Relaxed structures: I4/mmm Ba2SnO4(001) on P63/mmc InGaO3(11-20)

4 cells of Ba2SnO4(001) on 1 of InGaO3(11-20), with [1-10] along [1-100]; the film is strained by +2.6% and −1.8% in the plane and +0.0% along its normal. The learned potential PET-MAD placed the film on the substrate, for up to three pairs of terminations. DFT then relaxed up to 6 Å on each side of the interface, with the rest of the substrate held and the rest of the film rigid, and the same atoms of each slab alone.

The interface (24 Ba, 22 Ga, 22 In, 114 O and 12 Sn atoms), relaxed in r2SCAN+rVV10:
194
Lattice="5.753 0 0 0 12.0271 0 0 0 50.4" pbc="T T F"
O 4.141 1.071 7.215
O 3.847 4.84 7.166
O 1.613 7.084 7.214
O 1.907 10.853 7.17
O 0.245 3.335 7.273
O 5.511 9.346 7.272
Ga 4.187 2.96 7.447
In 0.028 5.654 7.371
Ga 1.568 8.974 7.447
In 5.726 11.667 7.371
In 2.872 0.064 8.79
O 0.965 1.006 8.811
In 2.881 6.08 8.789
O 4.788 7.021 8.81
O 2.98 2.9 8.915
Ga 1.085 2.981 8.902
O 2.774 8.911 8.915
Ga 4.669 8.995 8.901
O 1.109 4.961 9.076
O 4.646 10.973 9.075
O 0.05 2.939 10.536
O 3.876 4.973 10.531
O 5.703 8.95 10.536
O 1.877 10.986 10.531
In 5.741 0.053 10.582
O 3.823 1.057 10.585
Ga 3.882 3.018 10.597
In 0.012 6.068 10.581
O 1.93 7.071 10.585
Ga 1.872 9.032 10.597
In 2.877 0 12.218
O 0.959 1.052 12.218
Ga 0.959 3.007 12.218
O 2.877 3.007 12.218
O 0.959 4.962 12.218
In 2.877 6.014 12.218
O 4.794 7.065 12.218
O 2.877 9.02 12.218
Ga 4.794 9.02 12.218
O 4.794 10.976 12.218
In 0 0 13.879
O 3.835 1.052 13.879
O 0 3.007 13.879
Ga 3.835 3.007 13.879
O 3.835 4.962 13.879
In 0 6.014 13.879
O 1.918 7.065 13.879
O 0 9.02 13.879
Ga 1.918 9.02 13.879
O 1.918 10.976 13.879
In 2.877 0 15.54
O 0.959 1.052 15.54
Ga 0.959 3.007 15.54
O 2.877 3.007 15.54
O 0.959 4.962 15.54
In 2.877 6.014 15.54
O 4.794 7.065 15.54
O 2.877 9.02 15.54
Ga 4.794 9.02 15.54
O 4.794 10.976 15.54
In 0 0 17.201
O 3.835 1.052 17.201
O 0 3.007 17.201
Ga 3.835 3.007 17.201
O 3.835 4.962 17.201
In 0 6.014 17.201
O 1.918 7.065 17.201
O 0 9.02 17.201
Ga 1.918 9.02 17.201
O 1.918 10.976 17.201
In 2.877 0 18.861
O 0.959 1.052 18.861
Ga 0.959 3.007 18.861
O 2.877 3.007 18.861
O 0.959 4.962 18.861
In 2.877 6.014 18.861
O 4.794 7.065 18.861
O 2.877 9.02 18.861
Ga 4.794 9.02 18.861
O 4.794 10.976 18.861
Ga 3.829 2.983 20.519
O 5.748 3.051 20.506
O 3.837 4.942 20.482
In 5.752 5.984 20.509
Ga 1.923 8.997 20.519
O 0.005 9.064 20.506
O 1.916 10.956 20.481
In 0.001 11.998 20.509
O 3.841 1.038 20.553
O 1.911 7.051 20.553
O 1.049 1.054 22.054
O 4.704 7.068 22.054
Ga 0.936 3.026 22.153
O 2.836 3.147 22.162
In 2.901 5.885 22.206
Ga 4.816 9.04 22.153
O 2.917 9.16 22.163
In 2.852 11.898 22.206
O 0.914 4.997 22.283
O 4.838 11.011 22.283
In 5.727 0.336 23.746
O 5.708 2.709 23.713
In 0.025 6.349 23.746
O 0.044 8.722 23.713
O 3.69 1.101 23.785
Ga 3.785 3.033 23.816
O 4.03 4.951 23.85
O 2.062 7.114 23.785
Ga 1.967 9.047 23.817
O 1.722 10.965 23.85
O 3.012 3.121 25.799
O 2.74 9.134 25.799
O 5.716 0.197 25.901
O 0.036 6.211 25.901
Ba 2.824 0.133 25.959
Ba 2.928 6.147 25.959
Ba 0.136 3.248 26.119
Ba 5.615 9.262 26.119
O 1.476 1.679 27.947
Sn 2.94 3.176 27.933
O 1.509 4.712 27.939
O 4.275 7.692 27.947
Sn 2.811 9.19 27.933
O 4.242 10.725 27.94
Sn 5.739 0.193 27.966
O 4.365 1.708 28.013
O 4.375 4.673 27.983
Sn 0.012 6.206 27.966
O 1.386 7.722 28.013
O 1.376 10.687 27.983
Ba 2.867 0.176 29.884
Ba 0.037 3.196 29.907
Ba 2.884 6.19 29.884
Ba 5.714 9.21 29.907
O 5.748 0.169 30.018
O 2.887 3.195 30.003
O 0.003 6.183 30.018
O 2.864 9.208 30.003
O 2.875 0.178 32.514
O 5.751 3.185 32.514
O 2.875 6.192 32.514
O 5.751 9.198 32.514
Ba 5.752 0.181 32.639
Ba 2.876 3.188 32.639
Ba 5.752 6.195 32.639
Ba 2.876 9.201 32.639
Sn 2.876 0.178 34.582
O 1.437 1.681 34.582
O 4.314 1.681 34.583
Sn 5.752 3.185 34.582
O 1.437 4.688 34.583
O 4.314 4.688 34.582
Sn 2.876 6.191 34.582
O 1.437 7.695 34.582
O 4.314 7.694 34.583
Sn 5.752 9.198 34.582
O 1.437 10.701 34.583
O 4.314 10.701 34.582
Ba 0 0.181 36.524
Ba 2.876 3.188 36.524
Ba 0 6.194 36.524
Ba 2.876 9.201 36.524
O 2.875 0.179 36.652
O 5.752 3.186 36.652
O 2.875 6.193 36.652
O 5.752 9.199 36.652
O 0 0.182 39.142
O 2.877 3.189 39.142
O 0 6.195 39.142
O 2.877 9.202 39.142
Ba 2.873 0.181 39.269
Ba 5.75 3.187 39.269
Ba 2.873 6.194 39.269
Ba 5.75 9.201 39.269
Sn 5.751 0.18 41.207
O 1.438 1.684 41.205
O 4.313 1.683 41.204
Sn 2.875 3.187 41.207
O 1.436 4.69 41.204
O 4.314 4.691 41.205
Sn 5.751 6.194 41.207
O 1.438 7.697 41.205
O 4.313 7.696 41.204
Sn 2.875 9.2 41.207
O 1.436 10.703 41.204
O 4.314 10.704 41.205
Ba 2.879 0.182 43.141
Ba 0.002 3.189 43.141
Ba 2.879 6.195 43.141
Ba 0.002 9.202 43.141
O 0 0.179 43.244
O 2.876 3.186 43.244
O 0 6.192 43.244
O 2.876 9.199 43.244

The strained slab of I4/mmm Ba2SnO4(001) alone (24 Ba, 48 O and 12 Sn atoms), relaxed in r2SCAN+rVV10:
84
Lattice="5.753 0 0 0 12.0271 0 0 0 30.72" pbc="T T F"
O 5.752 0.156 6.692
O 2.875 3.209 6.692
O 5.752 6.17 6.692
O 2.874 9.223 6.693
Ba 2.876 0.169 6.809
Ba 0 3.198 6.809
Ba 2.876 6.182 6.809
Ba 5.752 9.212 6.809
Sn 5.752 0.18 8.729
O 1.438 1.682 8.721
O 4.315 1.684 8.721
Sn 2.875 3.186 8.728
O 1.436 4.689 8.743
O 4.312 4.691 8.743
Sn 5.752 6.194 8.728
O 1.439 7.695 8.721
O 4.315 7.698 8.721
Sn 2.875 9.2 8.729
O 1.436 10.702 8.744
O 4.312 10.705 8.744
Ba 2.875 0.184 10.675
Ba 5.752 3.184 10.675
Ba 2.875 6.198 10.675
Ba 5.751 9.198 10.675
O 5.752 0.193 10.795
O 2.875 3.173 10.794
O 5.752 6.205 10.794
O 2.876 9.186 10.795
O 2.874 0.178 13.292
O 5.75 3.185 13.292
O 2.874 6.192 13.292
O 5.75 9.198 13.292
Ba 5.752 0.181 13.417
Ba 2.875 3.188 13.417
Ba 5.752 6.195 13.417
Ba 2.875 9.201 13.417
Sn 2.875 0.178 15.36
O 1.437 1.681 15.359
O 4.313 1.681 15.36
Sn 5.752 3.184 15.36
O 1.437 4.688 15.36
O 4.313 4.688 15.359
Sn 2.875 6.191 15.36
O 1.437 7.695 15.359
O 4.313 7.694 15.36
Sn 5.752 9.198 15.36
O 1.437 10.701 15.36
O 4.313 10.701 15.359
Ba 5.752 0.181 17.302
Ba 2.875 3.188 17.302
Ba 5.752 6.194 17.302
Ba 2.875 9.201 17.302
O 2.874 0.179 17.43
O 5.751 3.186 17.43
O 2.874 6.193 17.43
O 5.751 9.199 17.43
O 5.752 0.182 19.919
O 2.876 3.188 19.919
O 5.752 6.195 19.919
O 2.876 9.202 19.919
Ba 2.873 0.18 20.047
Ba 5.749 3.187 20.047
Ba 2.873 6.194 20.047
Ba 5.749 9.201 20.047
Sn 5.751 0.18 21.985
O 1.437 1.684 21.983
O 4.312 1.683 21.981
Sn 2.874 3.187 21.985
O 1.435 4.69 21.981
O 4.313 4.691 21.983
Sn 5.751 6.194 21.985
O 1.437 7.697 21.983
O 4.312 7.696 21.981
Sn 2.874 9.2 21.985
O 1.435 10.703 21.981
O 4.313 10.704 21.983
Ba 2.878 0.182 23.919
Ba 0.001 3.188 23.919
Ba 2.878 6.195 23.919
Ba 0.001 9.202 23.919
O 5.752 0.179 24.021
O 2.876 3.186 24.021
O 5.752 6.192 24.021
O 2.876 9.199 24.021
